Relaxed surfaces of ZrGe2 (Cmcm)

Miller indices refer to the conventional cell with roughly a = 3.8 Å, b = 15.0 Å, c = 3.8 Å. A slab's termination, or an adsorbate's site, needn't be the most stable one. Unless it was free, the lattice is the bulk crystal's, which may come from another functional.

A (021) slab (20 Ge and 10 Zr atoms), relaxed in r2SCAN:
30
Lattice="3.8145 0 0 1.9073 8.5006 0 0 0 30.9815" pbc="T T F"
Ge 3.814 6.011 7.557
Ge 3.815 2.096 7.798
Zr 1.907 7.833 8.677
Zr 1.908 4.24 8.845
Ge 1.908 1.378 9.39
Ge 3.815 6.255 10.002
Ge 3.815 3.836 10.8
Ge 3.815 0.491 11.254
Zr 1.907 6.182 12.01
Zr 1.908 2.437 12.258
Ge 3.815 8.16 12.928
Ge 3.815 4.632 13.307
Ge 3.815 2.267 14.261
Ge 1.907 7.32 14.657
Zr 1.907 4.52 15.354
Zr 1.907 0.777 15.628
Ge 3.815 6.478 16.324
Ge 3.814 3.031 16.721
Ge 3.814 0.665 17.674
Ge 1.907 5.638 18.054
Zr 1.907 2.86 18.723
Zr 3.814 7.616 18.972
Ge 3.814 4.806 19.728
Ge 3.814 1.462 20.181
Ge 1.907 7.543 20.979
Ge 1.906 3.919 21.591
Zr 1.907 1.057 22.137
Zr 3.814 5.965 22.305
Ge 3.814 3.202 23.184
Ge 1.907 7.787 23.424

A (131) slab (20 Ge and 10 Zr atoms), relaxed in r2SCAN:
30
Lattice="5.3632 0 0 1.2935 8.6154 0 0 0 24.8536" pbc="T T F"
Ge 3.434 6.482 7.328
Ge 0.718 1.171 7.606
Ge 3.459 1.157 7.619
Ge 2.005 4.475 7.633
Zr 4.703 3.782 7.722
Zr 6.089 7.174 7.933
Ge 6.11 5.236 9.848
Zr 2.082 2.532 9.891
Ge 2.06 8.563 9.998
Ge 4.737 8.561 9.996
Zr 3.393 5.958 10.192
Ge 4.761 3.101 10.278
Zr 4.81 1.236 12.286
Ge 3.425 4.085 12.265
Ge 2.08 7.284 12.417
Ge 4.765 7.296 12.437
Ge 2.128 1.879 12.588
Zr 0.743 4.729 12.568
Ge 0.791 2.863 14.576
Zr 2.16 0.007 14.661
Ge 2.109 6.019 14.858
Ge 4.785 6.017 14.856
Ge 4.805 0.729 15.005
Zr 3.47 3.432 14.963
Zr 6.12 7.406 16.921
Zr 0.849 2.183 17.131
Ge 3.547 1.489 17.22
Ge 2.093 4.808 17.234
Ge 4.835 4.794 17.248
Ge 3.411 8.098 17.526

A (010) slab (8 Ge and 4 Zr atoms), relaxed in r2SCAN:
12
Lattice="3.77 0 0 0 3.8145 0 0 0 28.4876" pbc="T T F"
Ge 0.942 0 7.643
Zr 2.827 1.907 8.263
Ge 2.827 0 10.442
Ge 0.942 1.907 10.451
Zr 0.942 0 12.638
Ge 2.827 1.907 13.359
Ge 0.942 1.907 15.128
Zr 2.827 0 15.849
Ge 0.942 0 18.045
Ge 2.827 1.907 18.037
Zr 0.942 1.907 20.224
Ge 2.827 0 20.845

A (001) slab (16 Ge and 8 Zr atoms), relaxed in r2SCAN:
24
Lattice="3.8145 0 0 1.9073 7.6189 0 0 0 28.195" pbc="T T F"
Ge 3.814 7.091 7.386
Ge 1.907 3.743 7.497
Zr 3.814 1.555 7.641
Ge 3.814 3.837 9.256
Zr 1.907 6.038 9.285
Ge 1.907 0.877 9.452
Ge 3.815 6.708 11.244
Zr 3.814 1.635 11.3
Ge 1.907 3.823 11.25
Ge 3.814 3.825 13.129
Ge 1.907 0.856 13.151
Zr 1.908 6.01 13.15
Zr 3.814 1.609 15.045
Ge 3.815 6.762 15.044
Ge 1.908 3.794 15.066
Ge 3.815 3.796 16.945
Zr 1.908 5.984 16.895
Ge 1.907 0.911 16.951
Ge 3.815 6.742 18.743
Zr 3.815 1.581 18.91
Ge 1.908 3.782 18.939
Zr 1.908 6.064 20.553
Ge 3.815 3.876 20.698
Ge 1.908 0.528 20.809

A (130) slab (20 Ge and 10 Zr atoms), relaxed in r2SCAN:
30
Lattice="3.77 0 0 0 9.5282 0 0 0 28.7315" pbc="T T F"
Ge 0.942 0.579 7.427
Ge 0.942 6.295 7.533
Zr 0.942 3.328 7.957
Ge 2.827 5.17 8.735
Zr 2.827 8.183 8.805
Ge 2.827 1.49 8.952
Ge 0.942 2.71 10.61
Ge 0.942 8.785 10.702
Zr 0.942 5.61 10.774
Ge 2.827 7.38 11.785
Zr 2.827 0.944 11.897
Ge 2.827 3.839 12.085
Ge 0.942 4.979 13.613
Ge 0.942 1.486 13.85
Zr 0.942 7.862 13.793
Ge 2.827 0.073 14.882
Zr 2.827 3.226 14.939
Ge 2.827 6.108 15.118
Ge 0.942 7.249 16.646
Zr 0.942 0.615 16.835
Ge 0.942 3.708 16.947
Ge 2.827 2.303 18.029
Zr 2.827 5.478 17.957
Ge 2.827 8.378 18.121
Ge 0.942 0.069 19.779
Zr 0.942 2.904 19.927
Ge 0.942 5.918 19.996
Zr 2.827 7.76 20.775
Ge 2.827 4.793 21.199
Ge 2.827 0.98 21.304
